Relaxed point defects in Mo3Zn2N (P4132)

Each is one defect in a periodic cell, named by the atoms that it adds and removes. Nearby atoms may have rearranged, and its site needn't be the most stable one. Unless it was free, the lattice is the bulk crystal's, which may come from another functional.

One N vacancy (Mo24N7Zn16), relaxed in r2SCAN:
47
Lattice="-6.7712 -6.7712 0 0 6.7712 6.7712 -6.7712 0 -6.7712" pbc="T T T"
Zn -13.054 -6.282 -6.282
Mo -9.91 -2.649 -4.776
Mo -8.162 -0.302 -4.232
Zn -7.253 -2.914 -3.863
Mo -5.815 1.446 -3.688
Mo -9.42 -4.776 -3.139
Zn -10.634 -0.482 -2.914
Zn -3.866 -0.47 -2.913
Mo -11.547 -3.139 -2.649
N -7.586 0.873 -2.566
Zn -8.953 -2.182 -2.182
Mo -6.492 -0.869 -1.986
Mo -7.073 -4.232 -1.391
Mo -7.059 2.539 -1.405
Zn -4.598 1.22 -1.223
Mo -8.757 0.28 -0.869
N -5.898 4.206 -0.878
N -5.898 -2.566 -0.815
Mo -1.973 0.293 -0.824
Zn -9.685 -3.863 -0.482
Zn -9.684 2.905 -0.47
Mo -11.003 -1.391 -0.302
Mo -4.232 -1.405 -0.288
Mo -7.64 -1.986 0.28
Mo -7.595 4.799 0.293
Zn -6.298 0.473 0.473
N -2.566 -0.878 0.873
N -9.337 -0.815 0.873
Mo -5.392 3.1 0.859
Mo -5.325 -3.688 0.956
Zn -7.994 2.173 1.22
Zn -1.211 2.17 1.221
Mo -3.671 0.859 1.379
Mo -10.459 0.956 1.446
Mo -3.072 4.22 1.978
Zn -5.551 -1.223 2.173
Zn -5.55 5.56 2.17
Mo -8.176 -0.288 2.539
N -4.232 2.539 2.539
Zn -7.241 -2.913 2.905
Mo -5.913 1.379 3.1
Mo -2.551 1.978 3.699
N -7.649 0.873 4.206
Mo -4.793 3.699 4.22
Zn -2.166 4.606 4.606
Mo -6.478 -0.824 4.799
Zn -4.601 1.221 5.56

One interstitial H atom (HMo24N8Zn16), relaxed in r2SCAN with the lattice free:
49
Lattice="6.7683 6.7909 -0.0015 6.7725 -0.0057 6.7722 6.7794 -0.0097 -6.7791" pbc="T T T"
Zn 7.264 0.479 -6.28
Mo 10.388 4.383 -4.72
N 9.385 2.541 -4.294
Mo 12.166 6.49 -4.218
Zn 13.076 3.852 -3.848
Mo 7.682 1.399 -3.677
Mo 11.001 1.977 -3.094
Zn 9.7 6.326 -2.885
Zn 16.469 6.293 -2.888
N 5.947 0.859 -2.553
Mo 8.784 3.697 -2.577
Zn 11.398 4.61 -2.146
Mo 13.86 5.954 -1.991
Mo 6.496 2.511 -1.383
Mo 13.265 2.508 -1.392
Zn 8.971 1.233 -1.217
Mo 11.572 0.29 -0.862
N 7.632 4.219 -0.877
N 14.401 4.218 -0.871
Mo 4.809 0.298 -0.84
Zn 3.825 2.882 -0.513
Zn 10.649 2.919 -0.464
Mo 9.287 5.381 -0.287
Mo 16.037 5.412 -0.278
Mo 6.015 4.821 0.299
Mo 12.749 4.782 0.299
Zn 7.298 0.443 0.463
N 11.038 5.908 0.816
N 17.809 5.944 0.81
Mo 8.181 3.088 0.859
Mo 14.962 3.094 0.864
H 4.792 3.623 0.906
Zn 5.624 2.037 1.245
Zn 12.339 2.161 1.223
Mo 3.099 0.765 1.429
Mo 9.879 0.808 1.41
Mo 10.458 4.271 2.003
Zn 7.994 5.562 2.186
Zn 14.736 5.573 2.194
N 9.337 2.545 2.524
Mo 12.138 6.442 2.569
Zn 13.075 3.84 2.923
Mo 7.647 1.406 3.101
Mo 11.002 1.983 3.68
N 5.928 0.848 4.219
Mo 8.776 3.683 4.239
Zn 11.398 4.606 4.626
Mo 13.86 5.968 4.79
Zn 8.937 1.197 5.573

One interstitial B atom (BMo48N16Zn32), relaxed in r2SCAN with the lattice free:
97
Lattice="-6.7566 -6.7566 -6.8152 -6.7645 -6.7645 6.8309 -6.792 6.7842 6.823" pbc="T T T"
Mo -8.144 -7.059 -4.262
Mo -5.896 -5.359 -3.789
Mo -9.339 -4.77 -3.129
Zn -10.611 -7.223 -2.921
Mo -4.789 -3.091 -2.852
N -7.619 -5.879 -2.603
Zn -8.904 -8.903 -2.162
Zn -8.923 -2.163 -2.185
Mo -7.041 -4.275 -1.392
Zn -11.364 -5.525 -1.228
Mo -8.735 -6.435 -0.86
B -4.911 -3.535 -0.854
N -5.968 -2.478 -0.854
N -12.709 -2.497 -0.809
Zn -9.659 -3.848 -0.476
Mo -10.982 -8.129 -0.303
Mo -10.97 -1.388 -0.298
Mo -4.171 -1.405 -0.316
Mo -7.649 -1.999 0.303
Zn -13.064 -13.063 0.469
Zn -13.062 -6.267 0.474
Zn -6.283 0.477 0.478
Mo -12.136 -10.413 0.814
N -9.271 -7.57 0.833
Mo -12.132 -3.669 0.834
N -9.298 -0.825 0.865
N -2.567 -0.827 0.895
Mo -5.355 -3.657 1.144
Zn -7.971 -4.591 1.246
Zn -14.735 -4.581 1.264
Mo -10.442 -5.893 1.404
Mo -10.478 0.815 1.373
Mo -3.677 0.893 1.421
Mo -9.802 -9.27 1.953
Mo -9.866 -2.519 2.005
Mo -3.088 -2.55 2.081
Zn -12.321 -7.941 2.155
Zn -12.333 -1.207 2.176
Zn -5.546 -1.187 2.203
Mo -14.943 -7.051 2.569
Mo -8.149 -7.061 2.561
N -11.003 -4.207 2.561
Mo -8.16 -0.267 2.554
Zn -14.024 -9.664 2.92
Zn -14.003 -2.878 2.947
Zn -7.27 -2.89 2.968
Mo -12.691 -5.344 3.118
Mo -5.936 1.414 3.104
Mo -5.941 -5.409 3.17
Mo -9.289 1.978 3.637
Mo -9.317 -4.769 3.719
Mo -16.025 -4.732 3.75
Zn -17.393 -7.228 3.923
Zn -10.62 -7.239 3.877
Zn -10.629 -0.476 3.859
N -14.386 -5.913 4.258
N -7.641 -5.939 4.289
Mo -11.542 -3.079 4.289
Mo -4.798 -3.075 4.309
N -7.621 0.855 4.271
Mo -4.799 3.687 4.297
Zn -8.944 -2.149 4.649
Mo -13.212 -7.562 4.82
Mo -6.468 -0.818 4.825
Mo -13.242 -0.749 4.843
Mo -13.822 -4.241 5.421
Mo -7.082 -4.229 5.426
Mo -7.077 2.554 5.414
Zn -11.349 1.183 5.548
Zn -11.362 -5.551 5.599
Zn -18.145 -5.531 5.615
N -12.714 -2.502 5.932
Mo -15.497 -6.478 5.977
Mo -8.775 -6.476 5.983
N -5.949 -2.505 5.969
Mo -8.771 0.317 5.969
Zn -16.444 -3.83 6.339
Zn -9.686 -3.847 6.351
Zn -9.636 2.895 6.39
Mo -11.008 -1.377 6.524
Mo -7.636 -1.986 7.113
Mo -14.365 -1.948 7.114
Mo -7.705 4.789 7.095
Zn -13.048 0.516 7.336
Mo -12.141 -3.655 7.641
N -9.309 -0.833 7.667
Zn -14.747 -4.582 8.031
Zn -7.988 -4.599 8.044
Mo -10.432 0.835 8.302
Mo -9.868 -2.518 8.834
Zn -12.323 -1.204 9.016
N -17.721 -4.22 9.255
N -11.046 -4.172 9.384
N -10.999 2.502 9.514
Zn -14.014 -2.896 9.753
Zn -15.734 -2.17 11.433
Mo -13.271 -0.854 11.655

One interstitial O atom (Mo48N16OZn32), relaxed in r2SCAN with the lattice free:
97
Lattice="6.7914 6.7914 -6.7748 -6.7914 6.7748 -6.7913 -6.7748 6.7914 6.7914" pbc="T T T"
Zn 1.217 12.331 -11.381
Mo -1.487 13.239 -10.89
Mo -2.568 15.536 -9.888
Mo 1.981 10.469 -9.336
Zn -2.188 11.37 -8.961
Mo 0.305 12.717 -8.782
Mo -0.308 9.312 -8.202
Zn -4.622 14.782 -8.016
Mo -1.998 13.842 -7.683
N -5.912 11.028 -7.619
N 0.834 11.018 -7.643
N -5.898 17.83 -7.597
Zn -2.917 9.693 -7.267
Zn 3.863 9.683 -7.279
Zn -2.901 16.44 -7.271
Mo -4.214 12.176 -7.08
Mo -0.865 11.581 -6.501
Zn 0.469 7.238 -6.313
Zn -6.305 14.032 -6.333
Zn -6.066 7.497 -6.074
Mo 1.408 9.866 -5.965
N -2.535 5.951 -5.919
N 4.267 5.974 -5.906
Mo -5.376 9.96 -5.894
N -2.529 12.751 -5.927
Mo -5.417 16.674 -5.94
Zn -1.193 8.959 -5.572
Mo 3.111 7.63 -5.425
Mo -3.603 7.676 -5.384
Mo -3.685 14.441 -5.395
Mo -3.068 11.013 -4.82
Zn 1.228 12.341 -4.663
Zn 1.219 5.554 -4.63
Zn -5.564 12.37 -4.612
N 2.553 9.33 -4.265
Mo -8.194 13.255 -4.259
Mo -1.387 6.491 -4.222
N -4.222 9.341 -4.23
Mo -1.418 13.278 -4.206
N -4.257 16.116 -4.241
Zn -7.259 10.646 -3.878
Zn -0.462 10.637 -3.897
Zn -7.271 17.426 -3.888
Mo 0.878 8.176 -3.693
Mo -5.957 14.971 -3.705
Mo -5.887 8.187 -3.611
Mo -2.55 8.751 -3.076
Mo -9.328 15.544 -3.102
Mo -2.54 15.57 -3.093
Zn -3.87 6.304 -2.925
Zn 2.877 6.3 -2.909
Zn -3.889 13.101 -2.934
Mo 1.973 3.683 -2.576
Mo -4.812 10.495 -2.558
N -7.635 14.397 -2.553
N -0.812 7.644 -2.537
N -7.612 7.651 -2.542
Mo 2.007 10.478 -2.548
Zn -2.193 4.61 -2.195
Zn -8.953 11.375 -2.201
Zn -2.209 11.354 -2.217
Mo 0.28 12.577 -2.104
Mo 0.279 5.888 -2.006
Mo -6.493 12.698 -1.99
Mo -0.324 2.681 -1.495
Mo -7.072 9.349 -1.395
Mo -0.285 9.365 -1.426
Zn -4.604 7.999 -1.201
Zn -11.373 14.78 -1.24
Zn -4.655 14.791 -1.23
Mo -2.096 13.843 -0.994
Mo -1.982 7.07 -0.873
Mo -8.774 13.868 -0.854
N -5.919 11.034 -0.82
Zn -2.926 9.674 -0.47
Mo -4.251 5.369 -0.316
Mo -10.882 12.076 -0.332
Mo -4.198 12.145 -0.293
O -0.321 13.242 -0.329
Mo -0.846 4.789 0.297
Mo -0.986 11.467 0.272
Mo -7.675 11.565 0.271
Zn -6.325 7.258 0.461
N -2.545 5.928 0.826
Mo -5.387 9.878 0.87
Zn -1.232 2.19 1.209
Zn -8.009 8.941 1.211
Zn -1.222 8.908 1.22
Mo -3.697 7.606 1.4
Mo -3.094 4.235 1.973
Mo -9.88 10.995 1.965
Mo -3.085 11.023 1.999
N -4.233 9.306 2.546
Zn -7.263 10.662 2.869
Mo -5.933 8.146 3.103
Zn -3.88 6.292 3.855
N -7.589 7.665 4.259

One interstitial F atom (FMo48N16Zn32), relaxed in r2SCAN with the lattice free:
97
Lattice="6.786 6.8122 6.7702 -6.7623 6.7972 -6.779 -6.7876 6.7885 6.7956" pbc="T T T"
Zn -6.304 7.251 -6.305
Mo -5.877 8.162 -3.694
Zn -3.862 6.248 -2.815
N -7.607 7.651 -2.555
Mo -4.761 10.459 -2.598
Zn -8.92 11.307 -2.21
Zn -2.172 11.422 -2.151
Mo -7.044 9.306 -1.376
Zn -4.59 8.017 -1.207
Mo -1.976 7.061 -0.875
N -5.906 11.016 -0.891
Zn -2.893 9.696 -0.482
Zn -9.672 9.712 -0.441
Mo -10.987 12.197 -0.295
Mo -4.236 12.166 -0.298
Mo -4.252 5.41 -0.249
Mo -0.821 4.805 0.302
Mo -7.586 11.61 0.304
Mo -0.866 11.59 0.291
Zn -6.283 7.278 0.493
N -2.521 5.938 0.86
Mo -5.375 9.882 0.851
N -9.279 12.723 0.873
N -2.569 12.728 0.869
Zn -1.208 2.17 1.219
Zn -1.192 8.948 1.212
Zn -7.996 8.965 1.235
Mo -3.652 7.66 1.4
Mo -3.661 14.489 1.384
Mo -10.616 14.18 1.635
Mo -3.062 4.199 1.97
Mo -3.086 10.97 1.974
Mo -9.906 11.101 2.032
Zn -5.535 5.564 2.186
Zn 1.196 5.576 2.16
Zn 1.184 12.327 2.185
Zn -5.559 12.358 2.167
Mo -1.388 13.318 2.513
Mo -1.449 6.453 2.61
N -4.249 9.315 2.578
Mo -8.185 13.252 2.659
Zn -0.449 3.837 2.902
Zn -7.259 10.655 2.923
Zn -0.449 10.655 2.886
Mo -5.974 8.195 3.099
Mo 0.912 8.206 3.053
Mo -5.866 14.982 3.134
Mo -2.477 8.848 3.674
Mo -9.314 15.567 3.707
Mo -2.552 15.565 3.687
Zn -3.868 6.306 3.875
Zn 2.938 6.312 3.851
Zn -3.867 13.114 3.862
N -0.779 7.69 4.154
Mo 2.012 10.443 4.235
Mo -4.782 10.46 4.261
N -7.579 14.447 4.27
Mo -4.766 17.285 4.289
Zn -2.099 11.518 4.508
Zn -8.925 11.376 4.641
Mo 0.334 5.943 4.74
Mo -6.445 12.731 4.787
Mo 0.318 12.777 4.801
Mo -0.248 9.347 5.344
Mo -7.079 9.314 5.4
Mo -7.06 16.158 5.408
Zn 2.196 7.99 5.548
Zn -4.619 8.002 5.569
Zn -4.575 14.833 5.58
Mo -1.865 6.826 5.72
N -5.942 11.019 5.946
N 0.879 11.05 5.907
Mo -1.963 13.912 5.933
Mo 4.799 7.095 5.976
N -5.919 17.865 5.97
Zn -2.9 10.032 6.15
Zn 3.885 9.72 6.286
Mo -4.305 12.252 6.523
F -2.525 8.34 7.147
Mo -0.769 11.63 7.072
Zn 0.475 7.272 7.253
Zn -6.301 14.07 7.251
Mo -5.362 9.883 7.637
Mo 1.445 9.881 7.568
N -2.507 12.728 7.588
Mo -5.347 16.681 7.622
Zn -1 9.126 8.197
Mo -3.678 14.389 8.189
Mo -3.121 11.138 8.791
N -4.136 9.299 9.233
N 2.522 9.379 9.326
Mo -1.372 13.314 9.297
N -4.175 16.138 9.294
Zn -0.459 10.771 9.793
Mo -2.53 15.577 10.475
N -0.861 14.41 11.041
Mo 0.306 12.748 11.583

One interstitial P atom (Mo48N16PZn32), relaxed in r2SCAN with the lattice free:
97
Lattice="6.8227 6.7856 6.7676 -6.8127 6.7967 -6.7889 -6.8698 6.7756 6.8252" pbc="T T T"
Zn -5.565 5.572 -4.666
Mo -5.925 8.155 -3.751
Zn -3.867 6.315 -2.963
N -7.534 7.711 -2.579
Mo -4.842 10.469 -2.528
Zn -2.186 11.378 -2.136
Mo -7.093 9.455 -1.47
Zn -4.602 8.013 -1.276
Mo -1.998 7.077 -0.921
N -5.946 11.081 -0.784
Zn -2.863 2.926 -0.511
Zn -9.778 9.716 -0.486
Zn -2.921 9.679 -0.475
Mo -4.209 5.402 -0.31
Mo -11.051 12.154 -0.323
Mo -4.206 12.141 -0.232
Mo -0.86 4.815 0.264
Mo -7.719 11.581 0.293
Mo -0.9 11.572 0.267
Zn -6.248 7.301 0.384
Zn -6.353 14.037 0.471
N -2.538 5.969 0.841
N -9.382 12.76 0.83
Mo -5.415 9.901 0.871
N -2.552 12.729 0.928
Zn -8.057 8.95 1.136
Zn -1.21 2.158 1.201
Zn -1.209 8.956 1.206
Mo -3.664 7.685 1.364
Mo -10.523 14.417 1.403
Mo -3.703 14.445 1.406
Mo -3.081 4.219 1.966
Mo -3.109 10.961 2.003
Mo -9.951 11.058 1.974
Zn -5.501 5.565 2.181
Zn 1.176 5.565 2.165
Zn -5.607 12.344 2.192
N 2.505 2.541 2.531
Mo -1.432 6.478 2.561
N -4.282 9.279 2.583
Mo -8.249 13.294 2.556
Mo -1.395 13.299 2.562
N -4.247 16.124 2.593
Zn -0.486 3.861 2.873
Zn -7.341 10.641 2.895
Zn -0.458 10.679 2.866
Mo -6.077 8.176 3.084
Mo 0.846 8.204 3.077
Mo -5.961 14.976 3.087
Mo -2.537 8.793 3.707
Mo -9.44 15.576 3.705
Mo -2.539 15.577 3.669
Zn -3.898 6.327 3.867
Zn -3.912 13.085 3.894
Mo 2.068 10.466 4.047
Zn 2.724 6.403 4.156
N -0.832 7.64 4.228
Mo -4.897 10.427 4.222
N -7.707 14.499 4.218
Mo -4.841 17.295 4.251
Zn -2.21 4.609 4.594
Zn -9.045 11.394 4.594
Zn -2.156 11.399 4.597
Mo 0.359 12.654 4.722
Mo 0.233 5.876 4.793
Mo -6.609 12.789 4.753
Mo -0.259 9.359 5.311
Mo -7.175 9.109 5.363
Mo -7.119 16.127 5.405
Zn -4.668 7.975 5.573
Zn 2.179 8.105 5.642
Zn -4.634 14.78 5.617
N -6.24 10.922 5.786
N 1.097 10.91 5.804
Mo -1.894 14.012 5.763
Mo -2.018 7.092 5.894
Mo 4.839 7.068 6.007
N -6 17.852 5.965
Zn -2.983 9.7 6.303
Mo -4.696 12.102 6.451
Mo -0.43 11.542 7.03
P -2.547 12.286 7.069
Zn -6.367 7.232 7.281
Zn -6.392 14.074 7.276
Mo -5.48 9.87 7.6
Mo 1.494 9.829 7.654
Mo -5.473 16.694 7.653
Zn -1.214 8.983 7.978
Mo -3.695 14.281 8.312
Mo -3.184 10.894 8.851
Mo -1.214 13.298 9.01
N -4.229 16.053 9.22
N -3.002 12.739 9.559
Zn -0.483 10.677 9.702
Mo -2.536 15.592 10.398
N -1.046 14.238 10.945
Mo 0.248 12.736 11.594

One interstitial S atom (Mo48N16SZn32), relaxed in r2SCAN with the lattice free:
97
Lattice="-6.818 -6.8182 -6.8252 -6.8203 -6.8005 6.81 -6.8205 6.803 -6.8076" pbc="T T T"
Zn -12.4 -1.207 -11.46
Zn -14.112 -2.894 -10.711
Zn -10.718 -0.486 -9.732
Mo -11.655 -3.121 -9.422
Zn -15.8 -2.177 -8.999
Mo -13.336 -0.802 -8.827
Mo -13.926 -4.294 -8.251
N -8.151 -1.286 -8.107
Zn -11.446 1.247 -8.007
N -12.822 -2.56 -7.751
Mo -8.847 0.431 -7.45
Zn -16.561 -3.867 -7.31
Zn -9.728 -3.878 -7.342
Zn -9.765 3.008 -7.294
Mo -11.243 -1.374 -7.023
Mo -14.43 -1.983 -6.532
Mo -7.665 4.858 -6.514
Zn -13.107 -6.292 -6.363
Mo -7.528 -1.974 -6.419
Zn -19.958 -6.318 -6.339
N -9.374 -7.654 -5.969
Mo -12.209 -3.642 -6.008
N -9.453 -0.857 -5.968
Zn -14.861 -4.582 -5.616
Zn -8.017 -4.597 -5.604
Zn -8.043 2.251 -5.575
Mo -10.461 -5.912 -5.471
Mo -17.311 -5.986 -5.397
Mo -10.537 0.906 -5.392
Mo -9.838 -2.526 -4.856
Zn -12.369 -8.011 -4.665
Mo -15.013 -7.096 -4.563
Zn -12.419 -1.199 -4.598
Zn -5.59 -1.19 -4.62
N -10.987 -4.158 -4.351
Mo -8.199 -7.069 -4.281
Mo -8.233 -0.246 -4.328
Zn -14.107 -2.925 -3.897
Mo -12.512 -5.395 -3.77
Zn -7.287 -2.916 -3.844
Mo -5.904 -5.394 -3.684
Mo -5.996 1.437 -3.722
Mo -16.445 -4.774 -3.098
Mo -9.402 -4.829 -3.129
Mo -9.351 2.034 -3.116
Zn -10.628 -7.292 -2.959
Zn -3.877 -0.459 -2.95
Zn -10.687 -0.446 -2.949
S -14.491 -5.85 -2.698
Mo -11.629 -9.892 -2.589
N -7.663 -5.911 -2.594
Mo -11.629 -3.084 -2.6
Mo -4.839 -3.047 -2.577
N -7.703 0.84 -2.586
Zn -15.951 -9.167 -2.447
Zn -9 -2.162 -2.211
Mo -13.213 -7.685 -2.073
Mo -13.341 -0.845 -2.002
Mo -6.502 -0.792 -1.995
Mo -13.834 -11.195 -1.423
Mo -7.093 -4.255 -1.419
Mo -13.925 -4.07 -1.353
Zn -11.44 -5.578 -1.251
Zn -4.617 1.248 -1.259
Zn -11.4 1.227 -1.231
N -12.776 -9.432 -0.887
Mo -8.804 -6.496 -0.866
N -5.938 -2.534 -0.874
Mo -1.993 0.313 -0.851
N -12.721 -2.507 -0.819
Mo -8.772 0.315 -0.83
Zn -9.748 -3.875 -0.526
Mo -11.081 -1.368 -0.37
Mo -11.124 -8.212 -0.285
Mo -4.248 -1.363 -0.318
Mo -7.643 -2.016 0.233
Zn -13.128 -6.253 0.476
Zn -6.34 -6.296 0.478
N -9.402 -0.905 0.745
Mo -12.258 -10.518 0.814
N -9.365 -7.665 0.777
Mo -12.224 -3.652 0.9
Mo -5.415 -3.666 0.854
Zn -8.051 -4.617 1.185
Mo -10.519 -5.962 1.37
Mo -9.961 -2.558 1.911
Mo -9.938 -9.305 1.961
Mo -3.094 -2.547 1.992
N -11.128 -10.992 2.477
Mo -8.231 -7.105 2.486
N -11.055 -4.284 2.561
N -4.272 -4.228 2.568
Zn -7.274 -2.916 2.851
Mo -6 -5.376 3.11
Mo -9.334 -4.836 3.646
N -7.687 -6.015 4.229
Zn -9.005 -8.963 4.596

One interstitial Cl atom (ClMo48N16Zn32), relaxed in r2SCAN with the lattice free:
97
Lattice="6.8085 6.864 6.7979 -6.7725 6.8251 -6.7949 -6.7858 6.8281 6.8112" pbc="T T T"
Zn -6.273 7.37 -6.24
N -4.273 9.28 -4.208
Mo -5.945 8.169 -3.633
Zn -3.876 6.305 -2.936
Mo -4.843 10.554 -2.649
Zn -2.514 11.225 -1.75
Mo -7.089 9.414 -1.466
Zn -4.621 8.021 -1.22
Mo -1.969 7.096 -0.909
N -5.896 11.057 -0.879
Zn -2.885 2.939 -0.473
Zn -9.737 9.808 -0.526
Mo -4.126 5.383 -0.325
Zn -2.92 9.549 -0.282
Mo -11.112 12.275 -0.304
Mo -4.352 12.305 -0.228
Mo -0.858 4.804 0.26
Mo -7.539 11.744 0.296
Mo -0.748 11.711 0.307
Zn -6.261 7.344 0.457
N -9.339 12.774 0.799
N -2.545 12.785 0.817
N -2.476 6.009 0.858
Mo -5.363 9.989 0.919
Zn -7.996 9.269 1.104
Zn -1.241 2.198 1.234
Zn -1.129 9.015 1.258
Mo -3.672 7.632 1.437
Mo -10.453 14.494 1.399
Mo -3.691 14.495 1.399
Mo -3.095 4.316 2.01
Mo -9.902 11.128 1.99
Mo -3.078 11.13 2.01
Zn -5.543 5.619 2.152
Zn 1.243 5.644 2.159
Zn -5.566 12.426 2.206
Zn 1.238 12.446 2.178
Mo -8.184 13.351 2.527
Mo -1.374 13.404 2.493
Mo -1.39 6.544 2.623
N -4.193 9.39 2.55
Zn -0.488 3.904 2.879
Zn -7.258 10.744 2.948
Zn -0.452 10.761 2.906
Mo -5.91 8.262 3.068
Mo 0.913 8.281 3.107
Mo -5.757 14.948 3.177
Mo -2.495 8.835 3.676
Mo -2.523 15.679 3.698
Mo -9.421 15.545 3.769
Zn -3.855 6.348 3.886
Zn 2.889 6.395 3.913
Zn -3.817 13.179 3.872
Mo -4.795 10.583 4.209
N -7.603 14.495 4.19
Mo -4.77 17.372 4.231
N -0.776 7.72 4.274
N -7.651 7.78 4.261
Mo 2.034 10.591 4.276
N -0.876 14.496 4.274
Zn -2.168 4.637 4.61
Zn -8.935 11.459 4.614
Zn -2.159 11.512 4.579
Mo 0.303 5.945 4.769
Mo -6.432 12.816 4.825
Mo 0.295 12.803 4.799
Mo -0.258 9.495 5.347
Mo -7.03 9.385 5.438
Mo -7.032 16.086 5.398
Zn -4.571 8.101 5.576
Zn 2.204 8.111 5.593
Zn -4.533 14.88 5.588
N -6.044 17.966 5.794
Mo -1.992 7.107 5.899
N -5.889 11.103 5.975
N 0.891 11.186 5.998
Mo 4.853 7.211 6.067
Mo -1.887 14.047 6.083
Zn -2.927 9.767 6.209
Mo -4.151 12.244 6.502
Mo -0.96 11.579 6.988
Zn 0.499 7.36 7.281
Zn -6.278 14.134 7.279
Mo 1.455 10.011 7.625
Mo -5.365 16.823 7.563
Mo -5.375 9.976 7.718
N -2.511 12.789 7.682
Zn -1.317 8.919 7.848
Mo -3.663 14.604 8.149
Mo -3.195 10.947 8.609
Mo -1.423 13.909 9.073
N 2.605 9.422 9.324
N -4.251 16.307 9.314
Zn -0.343 10.215 9.494
Cl -1.162 12.035 10.357
Mo -2.589 15.686 10.541
Mo 0.448 13.095 11.782

One interstitial C atom (CMo48N16Zn32), relaxed in r2SCAN with the lattice free:
97
Lattice="6.7812 6.7999 6.757 -6.7873 6.8133 -6.7643 -6.8087 6.8061 6.7781" pbc="T T T"
Zn -5.573 5.598 -4.587
Mo -5.935 8.196 -3.702
Zn -3.888 6.31 -2.89
Mo -4.805 10.491 -2.564
Zn -8.979 11.414 -2.169
Zn -2.181 11.435 -2.157
Mo -7.099 9.328 -1.409
Zn -4.643 8.016 -1.219
Mo -2.062 7.07 -0.923
N -5.964 11.027 -0.875
Zn -2.958 9.726 -0.497
Zn -9.677 9.795 -0.43
Mo -4.22 5.363 -0.299
Mo -11.056 12.216 -0.281
Mo -4.316 12.197 -0.28
Mo -0.988 4.758 0.258
Mo -7.604 11.623 0.319
Mo -0.825 11.62 0.293
Zn -6.301 7.273 0.503
Zn -6.321 14.075 0.483
Zn 0.13 7.392 0.685
N -2.584 12.703 0.825
N -9.29 12.777 0.84
N -2.579 5.993 0.87
Mo -5.418 9.914 0.864
Zn -1.231 2.164 1.206
Zn -8.04 8.983 1.232
Zn -1.341 9.098 1.256
Mo -3.715 7.688 1.389
Mo -10.484 14.396 1.447
Mo -3.703 14.435 1.384
Mo -3.103 4.248 2.007
Mo -3.139 11.037 1.992
Mo -9.907 11.136 2.006
Zn 1.169 5.532 2.178
Zn -5.614 12.387 2.246
Mo -1.398 13.324 2.463
N -4.228 16.143 2.52
Mo -1.479 6.471 2.622
N -4.309 9.368 2.58
Mo -8.224 13.319 2.624
Zn -0.493 3.852 2.895
Zn -7.299 10.662 2.922
Zn -0.483 10.697 2.919
Mo -5.973 8.185 3.117
Mo 0.916 8.191 3.145
Mo -5.94 15.008 3.08
Mo -2.627 8.766 3.694
Mo -9.364 15.594 3.707
Mo -2.521 15.587 3.677
Zn 2.914 6.298 3.826
Zn -3.818 13.12 3.839
Zn -3.921 6.327 3.869
Mo -4.85 17.373 4.138
N -0.85 7.683 4.197
Mo 1.97 10.488 4.162
N -0.861 14.424 4.193
Mo -4.837 10.516 4.273
N -7.621 14.485 4.277
Zn -8.986 11.407 4.589
Zn -2.174 11.374 4.581
Mo 0.286 5.961 4.784
Mo 0.282 12.751 4.796
Mo -6.304 12.988 5.08
Mo -7.113 9.31 5.394
Mo -0.266 9.32 5.382
Zn -4.512 15.08 5.395
Mo -7.103 16.209 5.38
Zn -4.647 8.011 5.569
Zn 2.182 7.999 5.551
Mo -2.021 7.031 5.852
N 0.86 11.02 5.916
N -6.053 11.082 5.94
N -5.937 17.862 5.921
Mo 4.779 7.09 5.962
Mo -1.879 13.939 5.989
Zn -2.856 9.547 6.316
Zn 3.851 9.707 6.271
Mo -4.037 11.877 6.472
C -5.058 13.582 6.555
Mo -0.914 11.529 7
Zn -6.327 7.279 7.249
Mo -5.424 9.916 7.594
Mo 1.375 9.902 7.638
N -2.521 12.741 7.609
Mo -5.436 16.778 7.687
Zn -1.21 8.937 8.03
Mo -3.907 14.386 8.015
Mo -3.08 11.033 8.786
Zn 1.191 12.377 8.913
N -4.197 16.142 9.233
N -4.254 9.337 9.275
Mo -1.432 13.362 9.252
Zn -0.507 10.696 9.664
Mo -2.606 15.558 10.442
N -0.912 14.427 11.007
Mo 0.256 12.762 11.533
